Relaxed crystal structures

Fe2Mo3O12 (R-3c), relaxed in r2SCAN+U:
{"group": "R-3c", "cell": {"a": 9.296, "c": 24.049}, "sites": [["Fe", "12c", 0, 0, 0.1423], ["Mo", "18e", 0.2812, 0, 0.25], ["O", "36f", 0.151, 0.9594, 0.1919], ["O", "36f", 0.1896, 0.1572, 0.096]]}

FeVO4 (P-1), relaxed in r2SCAN+U:
{"group": "P-1", "cell": {"a": 5.586, "b": 5.712, "c": 6.646, "alpha": 72.28, "beta": 86.15, "gamma": 65.6}, "sites": [["Fe", "2i", 0.1818, 0.2646, 0.1939], ["V", "2i", 0.1743, 0.1232, 0.7322], ["O", "2i", 0.0688, 0.9833, 0.2646], ["O", "2i", 0.0819, 0.3616, 0.8757], ["O", "2i", 0.2301, 0.2605, 0.4819], ["O", "2i", 0.454, 0.8573, 0.8547]]}

FeVO4 (P3121), relaxed in r2SCAN+U:
{"group": "P3_121", "cell": {"a": 5.374, "c": 11.784}, "sites": [["Fe", "3a", 0.4576, 0, "1/3"], ["V", "3b", 0.4561, 0, "5/6"], ["O", "6c", 0.4173, 0.2993, 0.3918], ["O", "6c", 0.4111, 0.2742, 0.8822]]}

FeAsO4 (P-1), relaxed in r2SCAN+U:
{"group": "P-1", "cell": {"a": 5.308, "b": 5.394, "c": 6.503, "alpha": 72.19, "beta": 86.59, "gamma": 68.7}, "sites": [["Fe", "2i", 0.2066, 0.2616, 0.2009], ["As", "2i", 0.167, 0.1323, 0.725], ["O", "2i", 0.1087, 0.9446, 0.293], ["O", "2i", 0.0834, 0.3592, 0.8774], ["O", "2i", 0.2594, 0.2873, 0.4846], ["O", "2i", 0.4223, 0.844, 0.8649]]}

FeVO4 (P-1), relaxed in r2SCANh:
{"group": "P-1", "cell": {"a": 5.607, "b": 5.754, "c": 6.627, "alpha": 72.92, "beta": 86.19, "gamma": 64.6}, "sites": [["Fe", "2i", 0.1767, 0.2633, 0.1947], ["V", "2i", 0.1747, 0.1198, 0.7342], ["O", "2i", 0.0621, 0.9905, 0.2574], ["O", "2i", 0.0788, 0.3606, 0.8754], ["O", "2i", 0.2211, 0.2541, 0.4838], ["O", "2i", 0.4604, 0.8593, 0.852]]}
